Relaxed structures from a DFT study of these cases:
- the reaction Hf(NH3)* + NH3(g) → Hf(NH3)2* at a top Hf atom (originally bonded to already come out onto the surface, 6.3 Å from its site, and has 6 F) on fluorinated monoclinic HfO2(-111), with 18.3 F per nm²
- the reaction Hf(NH3)2* + 4 F* → Hf vacancy + HfF4(NH3)2(g) at a top Hf atom (originally bonded to already come out onto the surface, 6.3 Å from its site, and has 6 F) on fluorinated monoclinic HfO2(-111), with 18.3 F per nm²
- the reaction Hf* + 4 F* → Hf vacancy + HfF4(g) at a top Hf atom (originally bonded to already come out onto the surface, 6.3 Å from its site, and has 6 F) on fluorinated monoclinic HfO2(-111), with 18.3 F per nm²
- the reaction Hf* + 4 F* + 2 NH3(g) → Hf vacancy + HfF4(NH3)2(g) at a top Hf atom (originally bonded to already come out onto the surface, 6.3 Å from its site, and has 6 F) on fluorinated monoclinic HfO2(-111), with 18.3 F per nm²
- a top Hf atom (originally bonded to already come out onto the surface, 6.3 Å from its site, and has 6 F) carrying 1 NH3 on fluorinated monoclinic HfO2(-111), with 18.3 F per nm²
- a top Hf atom (originally bonded to already come out onto the surface, 6.3 Å from its site, and has 6 F) carrying 2 NH3 on fluorinated monoclinic HfO2(-111), with 18.3 F per nm²

They can include metastable forms and reference structures, such as a clean host or a free molecule. Learned potentials proposed many of the starting structures, and made any amorphous part.

A slab (48 F, 6 H, 36 Hf, 2 N and 48 O atoms), relaxed in r2SCAN+rVV10 with the first 48 atoms held:
140
Lattice="11.8704 0 0 -4.9449 11.0328 0 0 0 30" pbc="T T F"
F 9.338 1.95 6.002
F 3.736 5.632 6
F -1.868 9.308 6
F 6.496 1.331 6.55
F 0.893 5.012 6.549
F 7.156 8.689 6.55
F 2.478 2.904 6.79
F 8.741 6.584 6.793
F 3.136 10.257 6.793
F -0.059 2.375 6.91
F 6.208 6.051 6.912
F 0.603 9.726 6.913
F 7.902 3.656 7.112
F 2.297 7.333 7.113
F -3.308 11.009 7.113
F 10.588 0.273 7.436
F 4.982 3.952 7.436
F -0.624 7.63 7.437
O 4.238 0.622 7.831
Hf 9.644 2.478 7.787
O -1.368 4.301 7.831
Hf 4.039 6.155 7.787
O 4.898 7.978 7.832
Hf -1.566 9.832 7.787
Hf 6.326 0.195 8.047
Hf 0.721 3.875 8.045
Hf 6.986 7.552 8.046
Hf 3.796 2.488 8.232
Hf -1.809 6.166 8.234
Hf 4.457 9.844 8.233
F 8.348 0.873 8.5
F 2.743 4.551 8.499
F -2.862 8.229 8.502
Hf 0.484 0.349 8.714
Hf 6.749 4.027 8.713
Hf 1.143 7.705 8.713
F 1.806 2.053 8.871
O 5.873 2.157 8.941
F 8.072 5.729 8.873
O 0.267 5.835 8.941
F 2.467 9.407 8.875
O 6.533 9.512 8.942
O -0.677 2.062 9.205
O 5.588 5.74 9.205
O -0.017 9.419 9.206
O 8.494 3.226 9.455
O 2.889 6.904 9.455
O -2.716 10.583 9.456
O 3.784 2.906 10.197
O -1.787 6.593 10.159
O 4.479 10.303 10.163
O 6.585 0.206 10.479
O 0.997 3.808 10.507
O 7.28 7.554 10.46
O 0.231 0.273 10.804
O 6.49 3.94 10.813
O 0.86 7.636 10.806
Hf 5.468 2.003 11.113
Hf -0.067 5.635 11.092
Hf 6.137 9.311 11.065
O 4.884 7.76 11.179
O 4.184 0.429 11.294
Hf -0.276 2.298 11.257
O -1.383 4.08 11.284
Hf 5.973 5.984 11.293
Hf 0.379 9.672 11.288
Hf 8.545 3.498 11.518
Hf 2.922 7.138 11.514
Hf -2.678 10.859 11.502
O 9.653 1.685 11.608
O 4.059 5.354 11.561
O -1.581 9.058 11.596
Hf 8.345 0.111 11.713
Hf -2.848 7.453 11.68
Hf 2.774 3.812 11.841
O 8.017 5.55 12.013
O 2.416 9.231 11.983
O 1.679 5.598 12.15
O 1.753 1.82 12.165
O 7.23 1.905 12.301
O -3.99 9.259 12.286
O -1.194 6.509 12.608
O 5.086 10.143 12.627
O 4.514 2.873 12.706
F -0.25 2.638 13.34
O 0.511 10.085 13.33
O 5.947 6.232 13.376
O 3.483 7.577 13.516
O 8.718 3.672 13.613
O -2.349 10.86 13.723
O -3.223 7.346 13.843
O 8.073 0.019 13.904
F 0.745 7.621 13.931
O 2.411 3.684 13.976
O 0.158 0.086 14.129
Hf 7.686 5.398 14.124
Hf 2.213 9.089 14.098
F 0.097 5.113 14.239
Hf 1.366 1.753 14.28
Hf -3.54 9.314 14.378
Hf 7.731 2.106 14.461
Hf -1.129 6.862 14.559
F 6.223 8.716 14.609
Hf 5.187 10.684 14.563
F 5.722 1.319 14.707
O 6.486 3.784 14.651
F 9.798 1.615 14.807
Hf 4.537 3.36 14.752
Hf -0.614 10.661 14.938
F 3.372 1.613 14.998
Hf 4.777 6.989 15.002
O -1.534 8.823 14.99
O 3.911 5.216 15.194
F -2.465 5.559 15.411
F 3.923 9.214 15.403
Hf 1.769 5.154 15.458
F 0.805 3.112 15.718
F 6.736 6.285 15.719
F 2.449 7.123 15.694
F 1.14 9.73 15.733
F 1.423 0.72 16.158
F 0.086 6.399 16.181
F 7.768 1.874 16.354
F -3.854 9.268 16.391
F 5.872 10.763 16.523
F 4.558 2.963 16.641
F -0.976 10.875 16.826
F 4.877 7.449 16.893
F 2.041 4.666 17.26
Hf -4.266 10.835 17.872
H 5.841 8.517 17.989
H 3.066 1.287 18.101
H 1.891 2.422 18.157
N 2.145 1.493 18.492
N 6.245 9.152 18.686
F 11.399 0.863 18.959
F -3.05 9.889 18.996
H 5.46 9.57 19.176
H 6.753 8.583 19.354
H 2.25 1.556 19.499

A slab (48 F, 6 H, 36 Hf, 2 N and 48 O atoms), relaxed in r2SCAN+rVV10 with the first 48 atoms held:
140
Lattice="11.8704 0 0 -4.9449 11.0328 0 0 0 30" pbc="T T F"
F 9.338 1.95 6.002
F 3.736 5.632 6
F -1.868 9.308 6
F 6.496 1.331 6.55
F 0.893 5.012 6.549
F 7.156 8.689 6.55
F 2.478 2.904 6.79
F 8.741 6.584 6.793
F 3.136 10.257 6.793
F -0.059 2.375 6.91
F 6.208 6.051 6.912
F 0.603 9.726 6.913
F 7.902 3.656 7.112
F 2.297 7.333 7.113
F -3.308 11.009 7.113
F 10.588 0.273 7.436
F 4.982 3.952 7.436
F -0.624 7.63 7.437
O 4.238 0.622 7.831
Hf 9.644 2.478 7.787
O -1.368 4.301 7.831
Hf 4.039 6.155 7.787
O 4.898 7.978 7.832
Hf -1.566 9.832 7.787
Hf 6.326 0.195 8.047
Hf 0.721 3.875 8.045
Hf 6.986 7.552 8.046
Hf 3.796 2.488 8.232
Hf -1.809 6.166 8.234
Hf 4.457 9.844 8.233
F 8.348 0.873 8.5
F 2.743 4.551 8.499
F -2.862 8.229 8.502
Hf 0.484 0.349 8.714
Hf 6.749 4.027 8.713
Hf 1.143 7.705 8.713
F 1.806 2.053 8.871
O 5.873 2.157 8.941
F 8.072 5.729 8.873
O 0.267 5.835 8.941
F 2.467 9.407 8.875
O 6.533 9.512 8.942
O -0.677 2.062 9.205
O 5.588 5.74 9.205
O -0.017 9.419 9.206
O 8.494 3.226 9.455
O 2.889 6.904 9.455
O -2.716 10.583 9.456
O 3.785 2.912 10.193
O -1.785 6.577 10.169
O 4.481 10.305 10.16
O 6.583 0.208 10.472
O 1.007 3.855 10.521
O 7.275 7.555 10.465
O 0.215 0.26 10.801
O 6.483 3.944 10.816
O 0.872 7.616 10.816
Hf 5.459 2.005 11.114
Hf -0.07 5.647 11.113
Hf 6.145 9.316 11.072
O 4.871 7.77 11.17
O 4.197 0.42 11.288
Hf -0.273 2.302 11.253
O -1.376 4.086 11.303
Hf 5.97 5.99 11.288
Hf 0.375 9.673 11.292
Hf 8.545 3.501 11.52
Hf 2.929 7.143 11.511
Hf -2.677 10.847 11.494
O 9.653 1.691 11.606
O 4.037 5.358 11.55
O -1.576 9.045 11.56
Hf 8.342 0.12 11.698
Hf -2.852 7.458 11.695
Hf 2.765 3.795 11.838
O 8.026 5.545 12.006
O 2.413 9.24 11.976
O 1.754 1.823 12.068
O 7.222 1.909 12.286
O 1.666 5.599 12.312
O -3.975 9.256 12.296
O -1.178 6.54 12.626
O 5.075 10.16 12.623
O 4.459 2.853 12.713
F -0.233 2.563 13.327
O 5.976 6.293 13.341
O 0.48 10.002 13.361
O 3.461 7.57 13.505
O 8.702 3.667 13.62
O -2.295 10.89 13.649
O 8.055 0.028 13.892
O -3.228 7.348 13.852
O 2.315 3.626 13.982
F 0.823 7.475 13.971
O 0.177 0.045 14.099
Hf 7.662 5.39 14.113
Hf 2.224 9.114 14.095
Hf 1.433 1.655 14.22
F -0.083 5.001 14.305
Hf -3.538 9.335 14.433
Hf 7.684 2.111 14.45
F 6.215 8.714 14.51
Hf 5.203 10.72 14.544
F 5.668 1.312 14.647
O 6.424 3.784 14.565
Hf -1.204 6.859 14.588
Hf 4.469 3.38 14.774
F 9.751 1.615 14.861
O 3.918 5.289 14.959
Hf 1.788 5.501 14.951
Hf 4.825 7.057 14.984
O -1.535 8.828 15.024
Hf -0.62 10.651 14.993
F 3.33 1.617 15.166
F 9.343 5.566 15.446
F 3.978 9.245 15.376
F 6.688 6.229 15.714
F 2.56 7.274 15.725
F 1.168 9.701 15.727
F 0.629 2.198 15.884
F -3.108 10.885 15.984
F 0.113 6.55 16.1
F 7.661 1.923 16.344
F 7.874 8.74 16.366
F 6.002 10.599 16.476
F 1.81 4.539 16.564
F 4.637 3.119 16.664
F 4.88 7.417 16.896
F -0.625 10.983 16.889
H 1.741 2.07 17.727
Hf -4.167 10.42 17.799
H 3.048 1.086 17.913
H 5.858 8.235 18.081
N 2.083 1.241 18.212
N 6.489 8.713 18.735
F -2.793 9.569 18.8
F 11.561 0.372 19.026
H 7.12 8.008 19.102
H 2.094 1.458 19.203
H 5.93 9.059 19.507

A slab (48 F, 6 H, 36 Hf, 2 N and 48 O atoms), relaxed in r2SCAN+rVV10 with the first 48 atoms held:
140
Lattice="11.8704 0 0 -4.9449 11.0328 0 0 0 30" pbc="T T F"
F 9.338 1.95 6.002
F 3.736 5.632 6
F -1.868 9.308 6
F 6.496 1.331 6.55
F 0.893 5.012 6.549
F 7.156 8.689 6.55
F 2.478 2.904 6.79
F 8.741 6.584 6.793
F 3.136 10.257 6.793
F -0.059 2.375 6.91
F 6.208 6.051 6.912
F 0.603 9.726 6.913
F 7.902 3.656 7.112
F 2.297 7.333 7.113
F -3.308 11.009 7.113
F 10.588 0.273 7.436
F 4.982 3.952 7.436
F -0.624 7.63 7.437
O 4.238 0.622 7.831
Hf 9.644 2.478 7.787
O -1.368 4.301 7.831
Hf 4.039 6.155 7.787
O 4.898 7.978 7.832
Hf -1.566 9.832 7.787
Hf 6.326 0.195 8.047
Hf 0.721 3.875 8.045
Hf 6.986 7.552 8.046
Hf 3.796 2.488 8.232
Hf -1.809 6.166 8.234
Hf 4.457 9.844 8.233
F 8.348 0.873 8.5
F 2.743 4.551 8.499
F -2.862 8.229 8.502
Hf 0.484 0.349 8.714
Hf 6.749 4.027 8.713
Hf 1.143 7.705 8.713
F 1.806 2.053 8.871
O 5.873 2.157 8.941
F 8.072 5.729 8.873
O 0.267 5.835 8.941
F 2.467 9.407 8.875
O 6.533 9.512 8.942
O -0.677 2.062 9.205
O 5.588 5.74 9.205
O -0.017 9.419 9.206
O 8.494 3.226 9.455
O 2.889 6.904 9.455
O -2.716 10.583 9.456
O 3.783 2.909 10.194
O -1.787 6.569 10.172
O 4.479 10.303 10.155
O 6.58 0.208 10.467
O 1.007 3.855 10.53
O 7.271 7.552 10.462
O 0.214 0.26 10.8
O 6.481 3.944 10.815
O 0.873 7.61 10.82
Hf 5.458 2.004 11.111
Hf -0.07 5.648 11.118
Hf 6.149 9.315 11.068
O 4.869 7.772 11.185
O 4.197 0.419 11.285
Hf -0.276 2.301 11.257
O -1.371 4.085 11.321
Hf 5.966 5.989 11.292
Hf 0.37 9.674 11.298
Hf 8.542 3.505 11.52
O 4.028 5.357 11.54
Hf 2.929 7.142 11.516
O -1.578 9.038 11.549
Hf -2.678 10.836 11.49
O 9.652 1.696 11.598
Hf 8.341 0.123 11.686
Hf -2.856 7.456 11.699
Hf 2.766 3.79 11.842
O 8.021 5.549 12.005
O 2.408 9.243 11.971
O 1.752 1.811 12.071
O 7.223 1.91 12.279
O 1.667 5.594 12.337
O -3.977 9.251 12.295
O -1.178 6.544 12.629
O 5.087 10.185 12.6
O 4.466 2.868 12.711
O 5.959 6.268 13.346
F -0.214 2.52 13.359
O 0.457 9.994 13.37
O 3.444 7.569 13.519
O 8.686 3.673 13.612
O -2.295 10.893 13.625
O 8.042 0.019 13.874
O -3.237 7.338 13.863
O 2.297 3.598 13.982
F 0.831 7.454 13.988
Hf 7.65 5.391 14.116
Hf 2.209 9.119 14.086
O 0.198 0.009 14.168
Hf 1.464 1.617 14.209
F -0.092 4.98 14.293
Hf 7.677 2.103 14.443
F 6.17 8.7 14.463
Hf -3.532 9.32 14.454
Hf 5.18 10.714 14.527
F 5.673 1.3 14.628
O 6.434 3.774 14.606
Hf -1.204 6.833 14.595
F 9.751 1.627 14.764
Hf 4.481 3.381 14.776
Hf 1.791 5.496 14.919
O 3.914 5.279 14.953
Hf 4.815 7.063 15.015
O -1.528 8.794 15.035
Hf -0.631 10.634 15.041
F 3.353 1.632 15.141
F 3.949 9.258 15.377
F 9.336 5.551 15.452
F 6.684 6.238 15.716
F 1.144 9.634 15.73
F 2.593 7.222 15.766
F 0.673 1.815 16.042
F -2.81 10.829 15.965
F 0.125 6.517 16.098
F 7.708 1.84 16.328
F 7.698 8.999 16.35
F 1.758 4.444 16.49
F 5.843 10.812 16.473
F 4.609 3.134 16.674
F 4.509 0.08 16.892
F 4.948 7.512 16.898
Hf -4.221 10.965 17.637
H 3.261 1.254 17.833
H 2.125 2.445 17.819
H 5.902 8.71 18.062
N 2.329 1.509 18.164
N 6.261 9.436 18.687
F -3.004 9.973 18.722
F -0.233 1.087 18.812
H 5.458 9.908 19.091
H 2.383 1.571 19.176
H 6.761 8.974 19.439

A molecule (4 F, 6 H, 1 Hf and 2 N atoms), relaxed in r2SCAN+rVV10:
13
pbc="F F F"
Hf -0.544 -0.192 0.852
F 1.085 0.736 1.386
F -1.542 -0.897 -0.667
F -0.487 -1.73 2.003
F -1.883 0.892 1.703
N 1.154 -1.413 -0.352
H 0.883 -1.676 -1.292
H 1.273 -2.271 0.177
H 2.055 -0.952 -0.383
N -0.479 1.652 -0.702
H -1.212 2.278 -0.383
H -0.695 1.403 -1.66
H 0.391 2.172 -0.682
